Relaxed crystal structures

Cu8Cd3Sn4MoTe8Se8 (Cm), relaxed in r2SCAN+rVV10:
{"group": "Cm", "cell": {"a": 20.669, "b": 8.513, "c": 11.751, "beta": 124.18}, "sites": [["Cu", "4b", 0, 0.2447, 0], ["Cu", "4b", 0.003, 0.2485, 0.4933], ["Cu", "4b", 0.2521, 0.2551, 0.7496], ["Cu", "4b", 0.2579, 0.2508, 0.2495], ["Cd", "2a", 0.1305, 0, 0.8911], ["Cd", "2a", 0.3793, 0, 0.6519], ["Cd", "2a", 0.6297, 0, 0.3937], ["Sn", "2a", 0.1369, 0, 0.3957], ["Sn", "2a", 0.3796, 0, 0.1372], ["Sn", "2a", 0.6277, 0, 0.9049], ["Sn", "2a", 0.8805, 0, 0.6409], ["Mo", "2a", 0.887, 0, 0.1602], ["Te", "4b", 0.1256, 0.2559, 0.7387], ["Te", "4b", 0.13, 0.252, 0.2366], ["Te", "4b", 0.3754, 0.2761, 0.9976], ["Te", "4b", 0.38, 0.2457, 0.4955], ["Se", "2a", 0.001, 0, 0.8948], ["Se", "2a", 0.0064, 0, 0.3952], ["Se", "2a", 0.2532, 0, 0.6576], ["Se", "2a", 0.258, 0, 0.1512], ["Se", "2a", 0.4976, 0, 0.909], ["Se", "2a", 0.5008, 0, 0.3937], ["Se", "2a", 0.7577, 0, 0.6511], ["Se", "2a", 0.7725, 0, 0.1643]]}

Cu8Cd3ZrSn4Te8Se8 (Imm2), relaxed in r2SCAN+rVV10:
{"group": "Imm2", "cell": {"a": 8.572, "b": 17.145, "c": 11.803}, "sites": [["Cu", "8e", 0.2447, 0.3756, 0], ["Cu", "8e", 0.2471, 0.1235, 0.002], ["Cd", "2a", 0, 0, 0.7251], ["Cd", "4d", 0, 0.2485, 0.2306], ["Zr", "2b", 0, 0.5, 0.7092], ["Sn", "2a", 0, 0, 0.241], ["Sn", "2b", 0, 0.5, 0.236], ["Sn", "4d", 0, 0.2424, 0.7337], ["Te", "4c", 0.2468, 0, 0.8815], ["Te", "4c", 0.2783, 0, 0.3767], ["Te", "8e", 0.2488, 0.2506, 0.385], ["Se", "4d", 0, 0.1211, 0.1015], ["Se", "4d", 0, 0.1229, 0.5901], ["Se", "4d", 0, 0.3697, 0.5984], ["Se", "4d", 0, 0.378, 0.1034]]}

Cu8Cd4Sn3OsTe8Se8 (Imm2), relaxed in r2SCAN+rVV10:
{"group": "Imm2", "cell": {"a": 8.489, "b": 16.933, "c": 11.697}, "sites": [["Cu", "8e", 0.2455, 0.3751, 0], ["Cu", "8e", 0.248, 0.3778, 0.4879], ["Cd", "2a", 0, 0, 0.7311], ["Cd", "2b", 0, 0.5, 0.7212], ["Cd", "4d", 0, 0.2468, 0.2169], ["Sn", "2a", 0, 0, 0.2265], ["Sn", "4d", 0, 0.251, 0.7269], ["Os", "2b", 0, 0.5, 0.2165], ["Te", "4c", 0.2502, 0, 0.3767], ["Te", "4c", 0.2764, 0, 0.8606], ["Te", "8e", 0.2483, 0.2488, 0.3758], ["Se", "4d", 0, 0.1182, 0.0843], ["Se", "4d", 0, 0.1282, 0.5954], ["Se", "4d", 0, 0.3721, 0.5903], ["Se", "4d", 0, 0.384, 0.1023]]}

Cu8Cd3RhSn4Te8Se8 (Imm2), relaxed in r2SCAN+rVV10:
{"group": "Imm2", "cell": {"a": 8.502, "b": 17.066, "c": 11.609}, "sites": [["Cu", "8e", 0.2398, 0.3749, 0], ["Cu", "8e", 0.2468, 0.3804, 0.4814], ["Cd", "2a", 0, 0, 0.2211], ["Cd", "4d", 0, 0.2504, 0.7181], ["Rh", "2b", 0, 0.5, 0.1996], ["Sn", "2a", 0, 0, 0.7258], ["Sn", "2b", 0, 0.5, 0.7252], ["Sn", "4d", 0, 0.2408, 0.2227], ["Te", "4c", 0.2513, 0, 0.3769], ["Te", "4c", 0.2764, 0, 0.8517], ["Te", "8e", 0.249, 0.2516, 0.8758], ["Se", "4d", 0, 0.1212, 0.0778], ["Se", "4d", 0, 0.1211, 0.5901], ["Se", "4d", 0, 0.3733, 0.1085], ["Se", "4d", 0, 0.3798, 0.5881]]}

Cu8Cd3Sn4MoTe8Se8 (Imm2), relaxed in r2SCANh:
{"group": "Imm2", "cell": {"a": 8.57, "b": 17.138, "c": 11.771}, "sites": [["Cu", "8e", 0.2462, 0.3774, 0], ["Cu", "8e", 0.2475, 0.3762, 0.492], ["Cd", "2a", 0, 0, 0.2696], ["Cd", "4d", 0, 0.2497, 0.7665], ["Sn", "2a", 0, 0, 0.7595], ["Sn", "2b", 0, 0.5, 0.7609], ["Sn", "4d", 0, 0.244, 0.2632], ["Mo", "2b", 0, 0.5, 0.2797], ["Te", "4c", 0.2493, 0, 0.1154], ["Te", "4c", 0.2749, 0, 0.6279], ["Te", "8e", 0.2497, 0.2511, 0.6124], ["Se", "4d", 0, 0.1204, 0.8943], ["Se", "4d", 0, 0.1239, 0.4044], ["Se", "4d", 0, 0.3759, 0.386], ["Se", "4d", 0, 0.3799, 0.8942]]}

Cu8Cd4Sn3TaTe8Se8 (Imm2), relaxed in r2SCAN+rVV10:
{"group": "Imm2", "cell": {"a": 8.532, "b": 17.014, "c": 11.753}, "sites": [["Cu", "8e", 0.2486, 0.1248, 0], ["Cu", "8e", 0.2486, 0.3769, 0.0049], ["Cd", "2a", 0, 0, 0.766], ["Cd", "2b", 0, 0.5, 0.7753], ["Cd", "4d", 0, 0.2442, 0.2745], ["Sn", "2a", 0, 0, 0.2696], ["Sn", "4d", 0, 0.2511, 0.7695], ["Ta", "2b", 0, 0.5, 0.2871], ["Te", "4c", 0.2505, 0, 0.1203], ["Te", "4c", 0.2711, 0, 0.6332], ["Te", "8e", 0.2497, 0.2499, 0.1203], ["Se", "4d", 0, 0.1186, 0.4093], ["Se", "4d", 0, 0.1281, 0.9005], ["Se", "4d", 0, 0.3723, 0.9055], ["Se", "4d", 0, 0.3773, 0.3984]]}

Cu8Cd4Sn3RuTe8Se8 (Imm2), relaxed in r2SCAN+rVV10:
{"group": "Imm2", "cell": {"a": 8.482, "b": 16.924, "c": 11.693}, "sites": [["Cu", "8e", 0.2446, 0.3748, 0], ["Cu", "8e", 0.2481, 0.3782, 0.4871], ["Cd", "2a", 0, 0, 0.7316], ["Cd", "2b", 0, 0.5, 0.7212], ["Cd", "4d", 0, 0.2471, 0.2156], ["Sn", "2a", 0, 0, 0.2261], ["Sn", "4d", 0, 0.2511, 0.7267], ["Ru", "2b", 0, 0.5, 0.2152], ["Te", "4c", 0.25, 0, 0.3766], ["Te", "4c", 0.2775, 0, 0.8599], ["Te", "8e", 0.2479, 0.2488, 0.3752], ["Se", "4d", 0, 0.1182, 0.0838], ["Se", "4d", 0, 0.1283, 0.5951], ["Se", "4d", 0, 0.372, 0.5899], ["Se", "4d", 0, 0.3834, 0.1016]]}

Cu8Cd3Sn4NbTe8Se8 (Cm), relaxed in r2SCAN+rVV10:
{"group": "Cm", "cell": {"a": 20.682, "b": 8.54, "c": 11.722, "beta": 123.64}, "sites": [["Cu", "4b", 0, 0.2438, 0], ["Cu", "4b", 0.0049, 0.2507, 0.4959], ["Cu", "4b", 0.2486, 0.256, 0.7437], ["Cu", "4b", 0.2604, 0.2445, 0.2565], ["Cd", "2a", 0.1311, 0, 0.8887], ["Cd", "2a", 0.379, 0, 0.6542], ["Cd", "2a", 0.6305, 0, 0.3947], ["Sn", "2a", 0.1396, 0, 0.3936], ["Sn", "2a", 0.3807, 0, 0.1378], ["Sn", "2a", 0.6294, 0, 0.9176], ["Sn", "2a", 0.8817, 0, 0.6424], ["Nb", "2a", 0.8915, 0, 0.1638], ["Te", "4b", 0.125, 0.2609, 0.7414], ["Te", "4b", 0.13, 0.254, 0.2343], ["Te", "4b", 0.3727, 0.2757, 0.9923], ["Te", "4b", 0.3821, 0.2443, 0.4991], ["Se", "2a", 0.0014, 0, 0.8946], ["Se", "2a", 0.0128, 0, 0.4018], ["Se", "2a", 0.251, 0, 0.6541], ["Se", "2a", 0.2581, 0, 0.1502], ["Se", "2a", 0.494, 0, 0.9085], ["Se", "2a", 0.5017, 0, 0.3943], ["Se", "2a", 0.7578, 0, 0.6498], ["Se", "2a", 0.7824, 0, 0.1832]]}

Cu8Cd3PdSn4Te8Se8 (Imm2), relaxed in r2SCAN+rVV10:
{"group": "Imm2", "cell": {"a": 8.471, "b": 16.94, "c": 11.788}, "sites": [["Cu", "8e", 0.244, 0.3746, 0], ["Cu", "8e", 0.2485, 0.3789, 0.4908], ["Cd", "2a", 0, 0, 0.2224], ["Cd", "4d", 0, 0.2497, 0.7242], ["Pd", "2b", 0, 0.5, 0.2183], ["Sn", "2a", 0, 0, 0.732], ["Sn", "2b", 0, 0.5, 0.7302], ["Sn", "4d", 0, 0.2487, 0.2249], ["Te", "4c", 0.2489, 0, 0.3787], ["Te", "4c", 0.2687, 0, 0.8662], ["Te", "8e", 0.2492, 0.2497, 0.378], ["Se", "4d", 0, 0.1209, 0.5952], ["Se", "4d", 0, 0.1257, 0.088], ["Se", "4d", 0, 0.3762, 0.1025], ["Se", "4d", 0, 0.3791, 0.5947]]}
